Relaxed surfaces of Nb3Ge2 (P63/mcm)

Miller indices refer to the conventional cell with roughly a = 7.8 Å, c = 16.1 Å. A slab's termination, or an adsorbate's site, needn't be the most stable one. Unless it was free, the lattice is the bulk crystal's, which may come from another functional.

A (0001) slab (40 Ge and 60 Nb atoms), relaxed in r2SCAN:
100
Lattice="7.7535 0 0 0 13.4295 0 0 0 30.8998" pbc="T T F"
Ge 0.986 11.81 6.884
Nb 0.236 9.195 7.477
Nb 3.616 11.287 7.48
Ge 5.402 9.409 8.277
Ge 4.72 0.027 8.548
Ge 0.848 6.772 8.548
Ge 1.573 2.668 8.815
Ge 5.457 4.127 8.815
Nb 6.786 11.759 8.909
Nb 1.976 13.426 8.919
Nb 5.789 6.826 8.985
Nb 2.945 8.438 8.963
Ge 1.555 10.772 9.073
Nb 7.043 1.28 9.241
Nb 3.156 5.483 9.24
Nb 3.934 2.253 9.924
Nb 0.056 4.55 9.931
Nb 7.672 8.964 10.048
Nb 3.93 11.19 10.062
Nb 4.679 8.156 11.163
Nb 0.781 12.085 11.343
Ge 3.133 0.035 11.39
Nb 5.895 0.018 11.446
Ge 6.235 2.722 11.392
Ge 2.349 4.053 11.408
Ge 6.973 6.72 11.435
Nb 1.961 6.761 11.401
Ge 6.161 10.717 11.429
Nb 0.96 1.659 11.476
Nb 4.822 5.102 11.474
Ge 2.271 9.469 11.459
Nb 3.903 2.262 12.722
Nb 0.024 4.501 12.727
Nb 7.729 8.977 12.808
Nb 3.859 11.222 12.813
Nb 2.064 0.032 13.971
Nb 6.735 1.804 13.98
Nb 2.86 4.963 13.983
Nb 5.934 6.731 13.991
Nb 2.844 8.516 13.971
Nb 6.711 11.656 13.984
Ge 4.755 0.021 14.118
Ge 1.52 2.633 14.11
Ge 5.393 4.129 14.111
Ge 0.876 6.74 14.118
Ge 5.355 9.327 14.116
Ge 1.486 10.855 14.122
Ge 0.003 0.026 15.443
Nb 3.885 2.259 15.42
Nb 0.01 4.501 15.42
Ge 3.874 6.74 15.457
Nb 7.745 8.974 15.48
Nb 3.866 11.215 15.479
Ge 3.001 0.025 16.781
Ge 6.275 2.612 16.783
Ge 2.391 4.141 16.778
Ge 6.876 6.736 16.782
Ge 2.356 9.348 16.789
Ge 6.237 10.844 16.789
Nb 5.696 0.016 16.909
Nb 1.032 1.801 16.929
Nb 4.92 4.941 16.916
Nb 1.813 6.747 16.929
Nb 4.895 8.519 16.92
Nb 1.017 11.678 16.916
Nb 3.901 2.263 18.092
Nb 0.018 4.507 18.087
Nb 7.727 8.977 18.177
Nb 3.853 11.215 18.172
Ge 1.605 2.754 19.441
Nb 2.917 8.374 19.424
Nb 6.808 11.817 19.425
Nb 1.916 0.047 19.499
Ge 4.657 0.006 19.465
Ge 5.469 4.002 19.471
Ge 0.744 6.75 19.51
Nb 5.735 6.733 19.453
Ge 5.395 9.437 19.508
Ge 1.528 10.768 19.492
Nb 3.095 5.37 19.557
Nb 6.951 1.441 19.737
Nb 7.701 4.475 20.838
Nb 3.958 2.249 20.851
Nb 7.696 8.968 20.976
Nb 3.821 11.265 20.969
Nb 4.588 7.995 21.659
Nb 0.721 12.198 21.66
Ge 2.322 4.057 21.827
Nb 5.841 0.111 21.915
Nb 0.932 1.723 21.937
Nb 4.845 5.044 21.991
Nb 1.901 6.711 21.981
Ge 2.303 9.382 22.084
Ge 6.173 10.842 22.085
Ge 3.029 0.057 22.352
Ge 6.91 6.742 22.351
Ge 6.229 2.694 22.623
Nb 3.64 2.48 23.423
Nb 0.261 4.572 23.42
Ge 2.891 5.095 24.016

A (0001) slab (20 Ge and 30 Nb atoms), relaxed in r2SCAN with the first 16 atoms held:
50
Lattice="7.7535 0 0 -3.8768 6.7147 0 0 0 29.544" pbc="T T F"
Nb 3.877 2.238 12.738
Nb 0 4.476 12.738
Ge 3.119 0 14.094
Nb 5.973 0 14.094
Nb 0.89 1.542 14.094
Ge -1.56 2.701 14.094
Ge 2.317 4.013 14.094
Nb -2.986 5.173 14.094
Nb 3.877 2.238 15.45
Nb 0 4.476 15.45
Nb 2.052 0 16.65
Nb -1.026 1.777 16.65
Nb 2.851 4.938 16.65
Ge 4.748 0 16.768
Ge 1.503 2.603 16.768
Ge -2.374 4.111 16.768
Nb 3.877 2.238 7.436
Nb 0 4.476 7.436
Ge 2.864 0 8.243
Ge -1.432 2.481 8.243
Ge 2.445 4.234 8.243
Nb 5.525 0 8.814
Nb 1.115 1.93 8.814
Nb -2.762 4.784 8.814
Ge 0 0 10.018
Nb 3.877 2.238 9.99
Nb 0 4.476 9.99
Ge 4.698 0 11.404
Ge 1.528 2.646 11.404
Ge -2.349 4.068 11.404
Nb 1.994 0 11.587
Nb -0.997 1.727 11.587
Nb 2.88 4.988 11.587
Ge 0 0 18.1
Nb 3.877 2.238 18.165
Nb 0 4.476 18.165
Ge 3.065 0 19.461
Ge -1.532 2.654 19.461
Ge 2.344 4.061 19.461
Nb 5.742 0 19.608
Nb 1.006 1.742 19.608
Nb -2.871 4.973 19.608
Nb 3.877 2.238 20.958
Nb 0 4.476 20.958
Nb 1.715 0 21.828
Nb -0.858 1.486 21.828
Nb 3.019 5.229 21.828
Ge 4.671 0 22.203
Ge 1.541 2.67 22.203
Ge -2.335 4.045 22.203

A (10-10) slab (40 Ge and 60 Nb atoms), relaxed in r2SCAN:
100
Lattice="7.7535 0 0 0 16.1198 0 0 0 26.8975" pbc="T T F"
Ge 2.241 4.03 7.349
Ge 5.513 12.09 7.349
Ge 5.408 1.334 7.406
Ge 5.408 6.726 7.406
Ge 2.346 9.394 7.406
Ge 2.346 14.786 7.406
Nb 7.704 2.666 7.927
Nb 7.704 5.393 7.927
Nb 0.05 10.726 7.927
Nb 0.05 13.453 7.927
Nb 0 0 7.987
Nb 0 8.06 7.987
Nb 2.81 1.506 8.221
Nb 2.81 6.554 8.221
Nb 4.943 9.566 8.221
Nb 4.943 14.614 8.221
Nb 4.629 4.03 8.674
Nb 3.125 12.09 8.674
Ge 3.877 0 9.969
Ge 3.877 8.06 9.969
Ge 0.917 1.373 10.092
Nb 5.939 1.488 10.125
Nb 2.124 4.03 10.084
Ge 6.988 4.03 10.096
Nb 5.939 6.572 10.125
Ge 0.917 6.686 10.092
Ge 6.837 9.433 10.092
Nb 1.814 9.548 10.125
Ge 0.766 12.09 10.096
Nb 5.629 12.09 10.084
Nb 1.814 14.632 10.125
Ge 6.837 14.746 10.092
Nb 4.842 4.03 11.691
Nb 2.911 12.09 11.691
Nb 2.894 1.451 11.846
Nb 2.894 6.609 11.846
Nb 4.86 9.511 11.846
Nb 4.86 14.669 11.846
Nb 0 0 12.313
Nb 0.016 2.673 12.338
Nb 0.016 5.386 12.338
Nb 0 8.06 12.313
Nb 7.737 10.733 12.338
Nb 7.737 13.446 12.338
Ge 5.404 1.335 12.719
Ge 5.404 6.725 12.719
Ge 2.35 9.394 12.719
Ge 2.35 14.785 12.719
Ge 2.358 4.03 12.763
Ge 5.396 12.09 12.763
Ge 6.234 4.03 14.134
Ge 1.519 12.09 14.134
Ge 1.527 1.335 14.178
Ge 1.527 6.725 14.178
Ge 6.226 9.394 14.178
Ge 6.226 14.785 14.178
Nb 3.877 0 14.584
Nb 3.893 2.673 14.559
Nb 3.893 5.386 14.559
Nb 3.877 8.06 14.584
Nb 3.861 10.733 14.559
Nb 3.861 13.446 14.559
Nb 6.771 1.451 15.052
Nb 6.771 6.609 15.052
Nb 0.983 9.511 15.052
Nb 0.983 14.669 15.052
Nb 0.966 4.03 15.207
Nb 6.788 12.09 15.207
Ge 4.794 1.373 16.806
Nb 2.062 1.488 16.772
Ge 3.111 4.03 16.801
Nb 6.001 4.03 16.814
Nb 2.062 6.572 16.772
Ge 4.794 6.686 16.806
Ge 2.96 9.433 16.806
Nb 5.691 9.548 16.772
Nb 1.752 12.09 16.814
Ge 4.642 12.09 16.801
Nb 5.691 14.632 16.772
Ge 2.96 14.746 16.806
Ge 0 0 16.928
Ge 0 8.06 16.928
Nb 0.752 4.03 18.224
Nb 7.001 12.09 18.224
Nb 6.687 1.506 18.676
Nb 6.687 6.554 18.676
Nb 1.067 9.566 18.676
Nb 1.067 14.614 18.676
Nb 3.877 0 18.911
Nb 3.877 8.06 18.911
Nb 3.827 2.666 18.97
Nb 3.827 5.393 18.97
Nb 3.927 10.726 18.97
Nb 3.927 13.453 18.97
Ge 1.531 1.334 19.491
Ge 6.117 4.03 19.549
Ge 1.531 6.726 19.491
Ge 6.223 9.394 19.491
Ge 1.636 12.09 19.549
Ge 6.223 14.786 19.491

A (10-12) slab (40 Ge and 60 Nb atoms), relaxed in r2SCAN with the first 40 atoms held:
100
Lattice="7.7535 0 0 0 20.9809 0 0 0 24.9094" pbc="T T F"
Nb 4.903 1.89 10.643
Ge 2.374 8.712 10.625
Nb 6.728 12.381 10.643
Ge 1.503 19.202 10.625
Ge 0.757 4.991 10.913
Nb 5.657 4.991 10.913
Ge 3.119 15.481 10.913
Nb 5.973 15.481 10.913
Ge 2.374 1.27 11.202
Nb 4.903 8.091 11.184
Ge 1.503 11.76 11.202
Nb 6.728 18.582 11.184
Nb 0 2.516 11.765
Nb 0 9.52 11.773
Nb 3.877 13.007 11.765
Nb 3.877 20.01 11.773
Nb 2.986 4.004 12.098
Nb 0.89 14.494 12.098
Ge 6.251 0.304 12.36
Ge 5.38 10.795 12.36
Nb 1.825 6.954 12.549
Nb 2.052 17.445 12.549
Ge 6.883 7.045 12.625
Ge 4.748 17.536 12.625
Ge 5.436 3.262 12.989
Ge 6.194 13.752 12.989
Nb 2.851 10.357 13.071
Nb 1.026 20.848 13.071
Nb 3.877 1.084 13.485
Nb 0 4.6 13.501
Ge 3.877 8.087 13.493
Nb 0 11.574 13.485
Nb 3.877 15.09 13.501
Ge 0 18.577 13.493
Nb 4.903 5.817 13.914
Nb 6.728 16.307 13.914
Ge 1.56 2.422 13.997
Ge 2.317 12.912 13.997
Ge 0.871 9.128 14.361
Ge 3.006 19.619 14.361
Ge 0.935 0.853 7.464
Ge 2.941 11.343 7.464
Ge 3.609 1.834 7.603
Ge 0.268 12.324 7.603
Nb 6.11 1.095 7.861
Ge 1.494 7.596 7.851
Nb 5.52 11.585 7.861
Ge 2.383 18.087 7.851
Nb 0.136 5.42 8.373
Nb 3.76 8.878 8.351
Nb 3.741 15.91 8.373
Nb 0.117 19.369 8.351
Nb 4.41 4.035 8.763
Ge 5.352 6.644 8.757
Nb 7.22 14.525 8.763
Ge 6.279 17.134 8.757
Nb 1.011 10.165 8.886
Nb 2.866 20.655 8.886
Nb 1.834 2.965 9.282
Ge 6.891 3.101 9.253
Nb 2.042 13.455 9.282
Ge 4.739 13.591 9.253
Ge 6.244 9.655 9.38
Ge 5.386 20.146 9.38
Nb 2.87 6.115 9.747
Nb 1.007 16.605 9.747
Nb 7.752 0.445 10.049
Nb 3.879 10.936 10.049
Nb 7.688 7.42 10.051
Nb 3.943 17.911 10.051
Nb 5.921 9.207 14.433
Nb 5.709 19.698 14.433
Ge 2.362 5.338 14.555
Ge 1.515 15.829 14.555
Nb 6.817 1.713 14.834
Nb 4.813 12.204 14.834
Nb 7.693 6.656 15.214
Nb 3.937 17.146 15.214
Nb 3.846 3.159 15.257
Nb 0.031 13.649 15.257
Nb 2.794 7.923 15.741
Nb 1.083 18.413 15.741
Nb 1.938 0.667 15.842
Nb 1.939 11.157 15.842
Ge 6.231 4.303 15.919
Ge 5.399 14.793 15.919
Ge 4.67 0.724 16.241
Nb 1.019 3.762 16.228
Ge 6.96 11.215 16.241
Nb 2.858 14.252 16.228
Ge 5.393 7.5 16.537
Nb 4.488 10.147 16.533
Ge 6.237 17.991 16.537
Nb 7.142 20.637 16.533
Nb 3.735 5.425 16.776
Nb 0.141 15.916 16.776
Nb 0.079 8.679 16.873
Nb 3.797 19.169 16.873
Ge 1.388 6.395 17.518
Ge 2.489 16.886 17.518

A (10-11) slab (40 Ge and 60 Nb atoms), relaxed in r2SCAN with the first 38 atoms held:
100
Lattice="7.7535 0 0 3.8768 17.4624 0 0 0 26.8447" pbc="T T F"
Ge 2.317 2.177 11.095
Nb 8.779 8.118 11.147
Nb 5.702 13.519 11.472
Ge 10.759 13.629 11.518
Ge 6.251 7.691 11.864
Nb 6.863 10.567 11.913
Nb 7.754 3.25 12.044
Nb 3.877 9.048 12.034
Ge 7.754 14.88 12.039
Nb 4.767 1.731 12.165
Ge 5.38 4.608 12.214
Ge 4.748 16.132 12.56
Nb 9.805 16.242 12.606
Nb 2.851 4.18 12.931
Ge 9.313 10.122 12.983
Nb 7.754 5.719 13.072
Nb 3.877 11.551 13.077
Nb 8.779 12.836 13.112
Ge 2.374 7.111 13.256
Nb 2.096 1.138 13.588
Ge 6.996 1.138 13.588
Ge 6.251 12.628 13.921
Nb 4.903 6.903 14.065
Nb 7.754 8.187 14.1
Nb 3.877 14.02 14.105
Ge 5.436 9.617 14.194
Nb 6.728 15.558 14.246
Nb 5.928 3.497 14.571
Ge 0.871 3.607 14.617
Nb 4.767 0.545 15.012
Ge 9.256 15.131 14.963
Ge 3.877 4.858 15.138
Nb 7.754 10.69 15.143
Nb 3.877 16.488 15.133
Nb 2.986 9.171 15.264
Ge 10.127 12.048 15.313
Ge 6.883 6.11 15.659
Nb 1.825 6.219 15.705
Ge 2.864 3.662 7.411
Nb 5.492 3.892 7.811
Ge 10.101 15.61 7.809
Ge 9.28 12.222 8.046
Nb 7.688 16.545 8.117
Nb 6.682 0.855 8.178
Nb 3.701 10.728 8.199
Ge 4.769 6.471 8.413
Ge 7.598 7.352 8.419
Ge 1.458 0.45 8.48
Nb 2.046 5.952 8.498
Nb 8.527 9.746 8.661
Nb 3.862 1.644 8.933
Ge 6.226 14.537 8.941
Nb 0.846 3.151 9.031
Nb 3.849 13.272 8.976
Ge 3.044 8.486 9.315
Nb 6.945 11.922 9.456
Nb 5.772 8.85 9.621
Nb 8.782 14.29 9.778
Nb 3.975 15.79 9.899
Ge 6.137 2.725 10.008
Nb 3.843 4.151 9.978
Nb 6.743 5.451 10.006
Ge 9.258 17.145 10.18
Ge 4.653 11.186 10.534
Nb 9.7 11.209 10.59
Nb 6.685 16.889 10.835
Ge 1.488 5.263 10.888
Nb 7.752 0.756 10.953
Nb 3.885 6.586 11.067
Ge 2.362 0.142 16.035
Nb 7.771 13.172 16.106
Nb 4.88 11.723 16.213
Ge 5.375 14.499 16.249
Nb 7.719 1.47 16.262
Nb 2.773 2.872 16.341
Nb 5.805 8.535 16.58
Ge 8.522 8.555 16.642
Ge 5.374 2.626 16.961
Nb 10.621 14.234 17.135
Nb 7.72 15.583 17.222
Nb 7.879 3.925 17.282
Nb 4.898 5.482 17.378
Nb 9.639 10.891 17.562
Ge 10.077 16.825 17.614
Nb 3.064 7.841 17.729
Ge 6.971 11.266 17.888
Nb 4.886 16.491 18.025
Nb 3.905 0.727 18.166
Ge 2.352 5.221 18.227
Nb 7.718 6.47 18.201
Nb 4.665 10.051 18.511
Nb 5.899 13.713 18.575
Ge 1.455 1.684 18.747
Ge 8.572 13.337 18.735
Ge 3.643 12.424 18.87
Nb 6.643 1.569 18.988
Nb 3.763 3.159 19.036
Nb 7.608 9.013 18.996
Ge 5.408 7.555 19.13
Ge 6.199 4.181 19.328
